Relaxed structures from a DFT study of Co(CO)3(NO) adsorbed on bare RuAl(110)

They can include metastable forms and reference structures, such as a clean host or a free molecule. Learned potentials proposed many of the starting structures, and made any amorphous part.

A slab (Al32C3CoNO4Ru32), relaxed in r2SCAN+rVV10 with the first 32 atoms held:
73
Lattice="11.9071 0 0 -5.9535 8.4196 0 0 0 27" pbc="T T F"
Al 1.488 0 5
Al 4.465 0 5
Al 7.442 0 5
Al 10.419 0 5
Ru 0 2.105 5
Ru 2.977 2.105 5
Ru 5.954 2.105 5
Ru 8.93 2.105 5
Al -1.488 4.21 5
Al 1.488 4.21 5
Al 4.465 4.21 5
Al 7.442 4.21 5
Ru -2.977 6.315 5
Ru 0 6.315 5
Ru 2.977 6.315 5
Ru 5.954 6.315 5
Ru 0 0 7.105
Ru 2.977 0 7.105
Ru 5.954 0 7.105
Ru 8.93 0 7.105
Al -1.488 2.105 7.105
Al 1.488 2.105 7.105
Al 4.465 2.105 7.105
Al 7.442 2.105 7.105
Ru -2.977 4.21 7.105
Ru 0 4.21 7.105
Ru 2.977 4.21 7.105
Ru 5.954 4.21 7.105
Al -4.465 6.315 7.105
Al -1.488 6.315 7.105
Al 1.488 6.315 7.105
Al 4.465 6.315 7.105
Al 1.505 0.005 9.223
Ru 0.001 2.1 9.183
Ru 2.98 2.101 9.177
Ru 5.951 2.106 9.208
Ru 8.943 2.106 9.167
Al -1.494 4.21 9.209
Al 1.488 4.21 9.2
Al 4.439 4.23 9.169
Al 7.436 4.225 9.208
Ru -2.976 6.314 9.212
Ru -0.008 6.32 9.196
Ru 2.978 6.329 9.193
Ru 5.96 6.315 9.199
Al -1.495 8.411 9.204
Al 1.499 8.399 9.195
Al 4.465 8.417 9.218
Al 7.523 2.046 11.114
Al 4.414 2.211 11.209
Al 1.452 6.253 11.241
Ru 0.003 0.031 11.281
Al 1.518 2.108 11.276
Al 10.396 2.096 11.271
Ru -0.013 4.164 11.28
Ru 2.991 4.261 11.293
Al -1.478 6.252 11.27
Al 4.497 6.333 11.285
Al -4.461 6.405 11.266
Ru 3.077 0.012 11.403
Ru 5.957 4.236 11.394
Ru 8.852 4.212 11.418
Ru 2.944 8.38 11.395
Ru 0.024 8.375 11.472
N 7.218 3.429 12.685
C 7.364 0.537 12.889
C 4.612 0.715 12.877
Co 6.063 1.952 13.081
O 8.113 4.019 13.408
O 3.695 0.231 13.535
O 8.251 0.098 13.598
C 5.833 2.24 14.812
O 5.687 2.383 15.933

A slab (Al32C3CoNO4Ru32), relaxed in r2SCAN+rVV10 with the first 32 atoms held:
73
Lattice="11.9071 0 0 -5.9535 8.4196 0 0 0 27" pbc="T T F"
Al 1.488 0 5
Al 4.465 0 5
Al 7.442 0 5
Al 10.419 0 5
Ru 0 2.105 5
Ru 2.977 2.105 5
Ru 5.954 2.105 5
Ru 8.93 2.105 5
Al -1.488 4.21 5
Al 1.488 4.21 5
Al 4.465 4.21 5
Al 7.442 4.21 5
Ru -2.977 6.315 5
Ru 0 6.315 5
Ru 2.977 6.315 5
Ru 5.954 6.315 5
Ru 0 0 7.105
Ru 2.977 0 7.105
Ru 5.954 0 7.105
Ru 8.93 0 7.105
Al -1.488 2.105 7.105
Al 1.488 2.105 7.105
Al 4.465 2.105 7.105
Al 7.442 2.105 7.105
Ru -2.977 4.21 7.105
Ru 0 4.21 7.105
Ru 2.977 4.21 7.105
Ru 5.954 4.21 7.105
Al -4.465 6.315 7.105
Al -1.488 6.315 7.105
Al 1.488 6.315 7.105
Al 4.465 6.315 7.105
Al 1.511 0.019 9.166
Al 4.468 0 9.201
Al 7.447 0 9.205
Al 10.427 0.014 9.207
Ru -0.005 2.107 9.199
Ru 2.975 2.118 9.197
Ru 5.961 2.111 9.195
Ru 8.931 2.102 9.21
Al -1.506 4.216 9.221
Al 1.489 4.208 9.22
Al 4.454 4.188 9.194
Al 7.45 4.2 9.203
Ru -2.979 6.31 9.179
Ru 0 6.312 9.185
Ru 2.964 6.317 9.167
Ru 5.956 6.312 9.21
Al 4.382 6.248 11.116
Al 4.507 2.036 11.248
Al -4.412 6.424 11.21
Ru 2.953 0.06 11.283
Al 7.438 2.05 11.262
Al 1.445 2.132 11.293
Al -1.493 2.189 11.265
Ru -0.017 4.247 11.282
Al -1.52 6.336 11.278
Al 1.514 6.293 11.274
Ru 0.03 8.376 11.282
Ru -0.005 0.022 11.392
Ru 9.004 -0.001 11.419
Ru 3.014 4.163 11.388
Ru 8.834 4.225 11.408
Ru 5.933 4.164 11.469
N 4.69 7.635 12.683
C 4.544 4.745 12.884
C 7.303 4.929 12.873
Co 5.847 6.16 13.079
O 3.792 8.224 13.406
O 8.215 4.442 13.536
O 3.661 4.301 13.594
C 6.085 6.453 14.807
O 6.239 6.599 15.927

A slab (Al32C3CoNO4Ru32), relaxed in r2SCAN+rVV10 with the first 32 atoms held:
73
Lattice="11.9071 0 0 -5.9535 8.4196 0 0 0 27" pbc="T T F"
Al 1.488 0 5
Al 4.465 0 5
Al 7.442 0 5
Al 10.419 0 5
Ru 0 2.105 5
Ru 2.977 2.105 5
Ru 5.954 2.105 5
Ru 8.93 2.105 5
Al -1.488 4.21 5
Al 1.488 4.21 5
Al 4.465 4.21 5
Al 7.442 4.21 5
Ru -2.977 6.315 5
Ru 0 6.315 5
Ru 2.977 6.315 5
Ru 5.954 6.315 5
Ru 0 0 7.105
Ru 2.977 0 7.105
Ru 5.954 0 7.105
Ru 8.93 0 7.105
Al -1.488 2.105 7.105
Al 1.488 2.105 7.105
Al 4.465 2.105 7.105
Al 7.442 2.105 7.105
Ru -2.977 4.21 7.105
Ru 0 4.21 7.105
Ru 2.977 4.21 7.105
Ru 5.954 4.21 7.105
Al -4.465 6.315 7.105
Al -1.488 6.315 7.105
Al 1.488 6.315 7.105
Al 4.465 6.315 7.105
Al 1.501 0.01 9.194
Al 4.48 0 9.191
Al 7.428 0.003 9.19
Al 10.405 0.011 9.195
Ru 0.002 2.081 9.227
Ru 2.98 2.114 9.193
Ru 5.952 2.132 9.191
Ru 8.928 2.116 9.193
Al -1.489 4.201 9.228
Al 1.492 4.203 9.227
Al 4.446 4.212 9.202
Al 7.46 4.21 9.203
Ru -2.962 6.31 9.169
Ru 0 6.304 9.168
Ru 2.964 6.314 9.169
Ru 5.952 6.308 9.22
Al 4.497 2.082 11.247
Al 7.408 2.089 11.239
Al -4.385 6.399 11.181
Al 4.382 6.404 11.188
Ru 3.019 0.033 11.265
Ru 8.882 0.036 11.271
Al 1.508 2.113 11.293
Al 10.404 2.107 11.29
Ru -0.002 4.2 11.292
Al -1.477 6.298 11.254
Al 1.479 6.291 11.255
Ru 0.005 8.396 11.294
Ru 3.038 4.216 11.385
Ru 8.871 4.215 11.398
Ru 5.953 4.221 11.478
Ru 5.96 8.393 11.536
C 4.532 4.881 12.821
C 7.366 4.901 12.833
Co 5.953 6.261 13.158
N 6.001 8.095 13.41
O 3.716 4.41 13.601
O 8.194 4.418 13.594
O 0.082 0.357 14.383
C 5.926 5.898 14.897
O 5.907 5.684 16.014

A slab (Al32C3CoNO4Ru32), relaxed in r2SCAN+rVV10 with the first 32 atoms held:
73
Lattice="11.9071 0 0 -5.9535 8.4196 0 0 0 27" pbc="T T F"
Al 1.488 0 5
Al 4.465 0 5
Al 7.442 0 5
Al 10.419 0 5
Ru 0 2.105 5
Ru 2.977 2.105 5
Ru 5.954 2.105 5
Ru 8.93 2.105 5
Al -1.488 4.21 5
Al 1.488 4.21 5
Al 4.465 4.21 5
Al 7.442 4.21 5
Ru -2.977 6.315 5
Ru 0 6.315 5
Ru 2.977 6.315 5
Ru 5.954 6.315 5
Ru 0 0 7.105
Ru 2.977 0 7.105
Ru 5.954 0 7.105
Ru 8.93 0 7.105
Al -1.488 2.105 7.105
Al 1.488 2.105 7.105
Al 4.465 2.105 7.105
Al 7.442 2.105 7.105
Ru -2.977 4.21 7.105
Ru 0 4.21 7.105
Ru 2.977 4.21 7.105
Ru 5.954 4.21 7.105
Al -4.465 6.315 7.105
Al -1.488 6.315 7.105
Al 1.488 6.315 7.105
Al 4.465 6.315 7.105
Ru -0.006 2.095 9.188
Ru 2.975 2.089 9.203
Ru 5.96 2.095 9.186
Ru 8.932 2.094 9.178
Al -1.493 4.214 9.182
Al 1.49 4.197 9.203
Al 4.463 4.195 9.204
Al 7.448 4.213 9.181
Ru -2.976 6.322 9.175
Ru 0.003 6.319 9.189
Ru 2.977 6.31 9.239
Ru 5.951 6.314 9.187
Al -4.481 8.415 9.21
Al -1.475 8.417 9.21
Al 1.487 8.417 9.211
Al 4.468 8.416 9.21
Al 7.486 2.123 11.24
Al 10.378 2.126 11.244
Al 1.477 2.087 11.262
Al 4.472 2.089 11.257
Ru -2.979 4.243 11.276
Ru -0.05 4.165 11.271
Ru 6.007 4.16 11.273
Al 1.432 6.205 11.258
Al 4.525 6.203 11.259
Al -1.477 6.321 11.26
Al 7.428 6.324 11.261
Ru -2.976 8.39 11.265
Ru 5.997 0.012 11.387
Ru 11.861 0.007 11.381
Ru 8.929 0.031 11.455
Ru 2.975 4.178 11.487
C 1.55 7.795 12.88
C 4.411 7.797 12.876
C 2.979 3.463 13.212
Co 2.978 6.622 13.182
O 0.638 8.302 13.528
O 5.31 8.31 13.535
O 2.984 3.035 14.286
N 2.979 5.995 14.687
O 2.974 5.61 15.77

A slab (Al32C3CoNO4Ru32), relaxed in r2SCAN+rVV10 with the first 32 atoms held:
73
Lattice="11.9071 0 0 -5.9535 8.4196 0 0 0 27" pbc="T T F"
Al 1.488 0 5
Al 4.465 0 5
Al 7.442 0 5
Al 10.419 0 5
Ru 0 2.105 5
Ru 2.977 2.105 5
Ru 5.954 2.105 5
Ru 8.93 2.105 5
Al -1.488 4.21 5
Al 1.488 4.21 5
Al 4.465 4.21 5
Al 7.442 4.21 5
Ru -2.977 6.315 5
Ru 0 6.315 5
Ru 2.977 6.315 5
Ru 5.954 6.315 5
Ru 0 0 7.105
Ru 2.977 0 7.105
Ru 5.954 0 7.105
Ru 8.93 0 7.105
Al -1.488 2.105 7.105
Al 1.488 2.105 7.105
Al 4.465 2.105 7.105
Al 7.442 2.105 7.105
Ru -2.977 4.21 7.105
Ru 0 4.21 7.105
Ru 2.977 4.21 7.105
Ru 5.954 4.21 7.105
Al -4.465 6.315 7.105
Al -1.488 6.315 7.105
Al 1.488 6.315 7.105
Al 4.465 6.315 7.105
Ru 0 2.103 9.217
Ru 2.986 2.102 9.174
Ru 5.954 2.088 9.187
Ru 8.926 2.107 9.197
Al -1.471 4.207 9.2
Al 1.495 4.215 9.167
Al 4.486 4.206 9.204
Al 7.44 4.203 9.213
Ru -2.976 6.296 9.201
Ru -0.007 6.313 9.194
Ru 2.979 6.308 9.218
Ru 5.957 6.322 9.203
Al -4.448 8.412 9.24
Al -1.513 8.414 9.185
Al 1.483 8.404 9.181
Al 4.452 8.394 9.174
Ru 5.904 0.052 11.241
Al 10.317 1.907 11.22
Al 1.577 2.21 11.202
Al -1.49 6.386 11.248
Al 7.454 2.099 11.278
Al 4.436 2.155 11.282
Ru 5.974 4.194 11.296
Ru 2.964 4.292 11.268
Al 1.408 6.338 11.299
Al 4.526 6.333 11.31
Al 7.451 6.274 11.265
Ru 0.058 0.022 11.392
Ru -2.895 4.203 11.392
Ru -0.011 4.244 11.382
Ru 2.922 8.336 11.437
Ru -2.986 8.416 11.416
N -1.333 3.384 12.6
C 1.176 0.609 12.936
Co 0.077 2.104 13.026
C 8.839 0.271 13.273
O -2.168 3.996 13.389
O 2.189 0.14 13.464
O 8.827 0.466 14.408
C 0.877 2.895 14.366
O 1.458 3.399 15.211

A slab (Al32C3CoNO4Ru32), relaxed in rev-vdW-DF2 with the first 32 atoms held:
73
Lattice="11.9714 0 0 -5.9857 8.465 0 0 0 27.1458" pbc="T T F"
Al 1.496 0 5.027
Al 4.489 0 5.027
Al 7.482 0 5.027
Al 10.475 0 5.027
Ru 0 2.116 5.027
Ru 2.993 2.116 5.027
Ru 5.986 2.116 5.027
Ru 8.978 2.116 5.027
Al -1.496 4.233 5.027
Al 1.496 4.233 5.027
Al 4.489 4.233 5.027
Al 7.482 4.233 5.027
Ru -2.993 6.349 5.027
Ru 0 6.349 5.027
Ru 2.993 6.349 5.027
Ru 5.986 6.349 5.027
Ru 0 0 7.143
Ru 2.993 0 7.143
Ru 5.986 0 7.143
Ru 8.978 0 7.143
Al -1.496 2.116 7.143
Al 1.496 2.116 7.143
Al 4.489 2.116 7.143
Al 7.482 2.116 7.143
Ru -2.993 4.233 7.143
Ru 0 4.233 7.143
Ru 2.993 4.233 7.143
Ru 5.986 4.233 7.143
Al -4.489 6.349 7.143
Al -1.496 6.349 7.143
Al 1.496 6.349 7.143
Al 4.489 6.349 7.143
Al 1.515 0.018 9.208
Al 7.489 0.003 9.25
Ru -0.003 2.118 9.249
Ru 2.993 2.128 9.245
Ru 5.992 2.126 9.245
Al 4.478 4.212 9.24
Ru -2.994 6.343 9.226
Ru 0 6.344 9.233
Ru 2.977 6.354 9.214
Al -1.492 8.464 9.241
Al 10.483 0.015 9.254
Ru 8.98 2.114 9.259
Al -1.516 4.237 9.264
Al 1.503 4.23 9.263
Al 7.489 4.223 9.251
Ru 5.989 6.345 9.257
Al 4.404 6.283 11.176
Ru 2.969 0.063 11.319
Al 4.533 2.044 11.331
Al 7.475 2.054 11.342
Al -1.499 2.204 11.348
Ru -0.014 4.273 11.32
Al -4.432 6.465 11.28
Ru 0.025 8.415 11.323
Ru -0.005 0.029 11.439
Al 1.454 2.144 11.38
Ru 3.033 4.187 11.436
Al 1.524 6.329 11.361
Al -1.531 6.368 11.363
Ru 9.048 0.008 11.458
Ru 5.967 4.177 11.522
Ru 8.881 4.245 11.45
N 4.735 7.683 12.751
C 4.557 4.758 12.93
C 7.338 4.934 12.923
Co 5.882 6.189 13.14
O 3.81 8.264 13.459
O 8.256 4.45 13.598
O 3.71 4.305 13.688
C 6.135 6.471 14.88
O 6.301 6.613 16.008

A slab (Al32C3CoNO4Ru32), relaxed in vdW-DF2 with the first 32 atoms held:
73
Lattice="12.2309 0 0 -6.1155 8.6486 0 0 0 27.7344" pbc="T T F"
Al 1.528 0 5.136
Al 4.586 0 5.136
Al 7.644 0 5.136
Al 10.702 0 5.136
Ru 0 2.162 5.136
Ru 3.058 2.162 5.136
Ru 6.116 2.162 5.136
Ru 9.173 2.162 5.136
Al -1.529 4.324 5.136
Al 1.529 4.324 5.136
Al 4.586 4.324 5.136
Al 7.644 4.324 5.136
Ru -3.058 6.487 5.136
Ru 0 6.487 5.136
Ru 3.058 6.487 5.136
Ru 6.116 6.487 5.136
Ru 0 0 7.298
Ru 3.058 0 7.298
Ru 6.116 0 7.298
Ru 9.173 0 7.298
Al -1.528 2.162 7.298
Al 1.529 2.162 7.298
Al 4.586 2.162 7.298
Al 7.644 2.162 7.298
Ru -3.058 4.324 7.298
Ru 0 4.324 7.298
Ru 3.058 4.324 7.298
Ru 6.116 4.324 7.298
Al -4.586 6.487 7.298
Al -1.528 6.487 7.298
Al 1.529 6.487 7.298
Al 4.586 6.487 7.298
Al 1.543 0.007 9.403
Al 10.709 0.008 9.446
Ru -0.009 2.153 9.44
Ru 3.057 2.165 9.435
Al 1.511 4.318 9.412
Ru -3.052 6.474 9.418
Ru 0.003 6.485 9.426
Ru 3.063 6.486 9.447
Al -1.522 8.639 9.444
Al 1.538 8.646 9.45
Ru 6.117 2.182 9.453
Ru 9.17 2.151 9.45
Al -1.548 4.324 9.464
Al 4.575 4.301 9.452
Al 7.645 4.314 9.457
Ru 6.108 6.482 9.471
Al 4.634 2.041 11.546
Al 4.527 6.348 11.505
Al -4.523 6.58 11.49
Ru 3.02 0.045 11.565
Al 7.634 2.089 11.583
Al 1.48 2.185 11.607
Al -1.532 2.285 11.58
Ru 0.037 4.369 11.561
Al -1.558 6.482 11.608
Al 1.574 6.469 11.606
Ru 0.031 8.579 11.577
Ru 9.246 0.018 11.686
Ru 0.012 0.086 11.667
Ru 3.073 4.227 11.681
Ru 9.079 4.306 11.661
Ru 6.078 4.297 11.895
N 4.794 7.805 12.92
C 4.498 4.049 13.218
C 7.394 4.974 13.451
Co 6.311 6.525 13.463
O 3.969 8.427 13.753
O 8.377 4.484 13.979
O 4.27 3.97 14.383
C -5.147 7.434 14.809
O -4.616 7.996 15.663

A slab (Al32C3CoNO4Ru32), relaxed in rev-vdW-DF2 with the first 32 atoms held:
73
Lattice="11.9714 0 0 -5.9857 8.465 0 0 0 27.1458" pbc="T T F"
Al 1.496 0 5.027
Al 4.489 0 5.027
Al 7.482 0 5.027
Al 10.475 0 5.027
Ru 0 2.116 5.027
Ru 2.993 2.116 5.027
Ru 5.986 2.116 5.027
Ru 8.978 2.116 5.027
Al -1.496 4.233 5.027
Al 1.496 4.233 5.027
Al 4.489 4.233 5.027
Al 7.482 4.233 5.027
Ru -2.993 6.349 5.027
Ru 0 6.349 5.027
Ru 2.993 6.349 5.027
Ru 5.986 6.349 5.027
Ru 0 0 7.143
Ru 2.993 0 7.143
Ru 5.986 0 7.143
Ru 8.978 0 7.143
Al -1.496 2.116 7.143
Al 1.496 2.116 7.143
Al 4.489 2.116 7.143
Al 7.482 2.116 7.143
Ru -2.993 4.233 7.143
Ru 0 4.233 7.143
Ru 2.993 4.233 7.143
Ru 5.986 4.233 7.143
Al -4.489 6.349 7.143
Al -1.496 6.349 7.143
Al 1.496 6.349 7.143
Al 4.489 6.349 7.143
Al 1.472 0.007 9.226
Al 4.483 0.008 9.249
Al 7.49 0.001 9.241
Al 10.48 0.003 9.236
Ru 0.003 2.134 9.248
Ru 8.979 2.125 9.241
Al 1.516 4.229 9.221
Al 4.499 4.22 9.229
Ru -3.01 6.349 9.226
Ru 3.006 6.347 9.222
Ru 5.985 6.343 9.233
Ru 2.994 2.103 9.253
Ru 5.987 2.086 9.281
Al -1.509 4.233 9.265
Al 7.484 4.22 9.259
Ru 0.009 6.353 9.263
Al -1.572 6.468 11.235
Ru 8.98 0.01 11.303
Al 10.49 2.077 11.339
Ru 3.013 4.214 11.313
Ru 5.966 4.236 11.329
Al 1.587 6.307 11.334
Ru 5.977 8.448 11.32
Al 4.484 2.092 11.381
Al 7.499 2.142 11.377
Al 1.46 2.158 11.377
Ru -2.971 4.217 11.417
Ru -0.057 4.266 11.425
Al 7.484 6.325 11.36
Al 4.494 6.356 11.367
Ru 2.906 0.042 11.456
Ru 0.029 8.455 11.568
C -1.162 4.889 12.942
Co 0.042 6.392 13.172
C -3.191 8.286 13.324
N 0.059 8.189 13.472
O -2.168 4.573 13.575
O 6.081 0.431 14.438
O -3.251 8.168 14.476
C 0.74 5.741 14.665
O 1.237 5.28 15.594

A slab (Al32C3CoNO4Ru32), relaxed in vdW-DF2 with the first 32 atoms held:
73
Lattice="12.2309 0 0 -6.1155 8.6486 0 0 0 27.7344" pbc="T T F"
Al 1.528 0 5.136
Al 4.586 0 5.136
Al 7.644 0 5.136
Al 10.702 0 5.136
Ru 0 2.162 5.136
Ru 3.058 2.162 5.136
Ru 6.116 2.162 5.136
Ru 9.173 2.162 5.136
Al -1.529 4.324 5.136
Al 1.529 4.324 5.136
Al 4.586 4.324 5.136
Al 7.644 4.324 5.136
Ru -3.058 6.487 5.136
Ru 0 6.487 5.136
Ru 3.058 6.487 5.136
Ru 6.116 6.487 5.136
Ru 0 0 7.298
Ru 3.058 0 7.298
Ru 6.116 0 7.298
Ru 9.173 0 7.298
Al -1.528 2.162 7.298
Al 1.529 2.162 7.298
Al 4.586 2.162 7.298
Al 7.644 2.162 7.298
Ru -3.058 4.324 7.298
Ru 0 4.324 7.298
Ru 3.058 4.324 7.298
Ru 6.116 4.324 7.298
Al -4.586 6.487 7.298
Al -1.528 6.487 7.298
Al 1.529 6.487 7.298
Al 4.586 6.487 7.298
Ru 0 2.154 9.448
Ru 3.061 2.16 9.438
Ru 9.172 2.172 9.418
Al -1.513 4.326 9.443
Al 4.604 4.323 9.42
Al 7.633 4.328 9.434
Ru 3.057 6.477 9.43
Ru 6.116 6.496 9.426
Al -4.581 8.646 9.416
Al 1.535 8.647 9.436
Al 4.57 8.646 9.425
Ru 6.112 2.132 9.457
Al 1.511 4.321 9.454
Ru -3.047 6.497 9.46
Ru 0.002 6.478 9.488
Al -1.539 8.646 9.473
Ru 3.109 4.301 11.547
Ru 6.11 8.604 11.535
Ru 9.176 0.022 11.554
Al 4.57 2.127 11.597
Al 10.699 2.127 11.562
Al 1.525 2.186 11.565
Al 7.663 2.208 11.591
Ru 6.089 4.333 11.577
Ru 9.172 4.304 11.55
Al 1.583 6.429 11.597
Al 7.652 6.441 11.607
Al -1.538 6.506 11.632
Al 4.578 6.496 11.599
Ru 2.963 0.017 11.762
Ru 6.16 0.058 11.758
Ru -0.036 4.302 11.837
Co 0.158 6.752 13.538
C -0.108 3.642 13.634
C 2.888 0.04 13.686
N 0.134 8.515 13.764
O 6.281 0.675 14.663
O -0.165 3.188 14.704
O 2.849 0.046 14.845
C 0.601 6.108 15.172
O 0.929 5.778 16.226
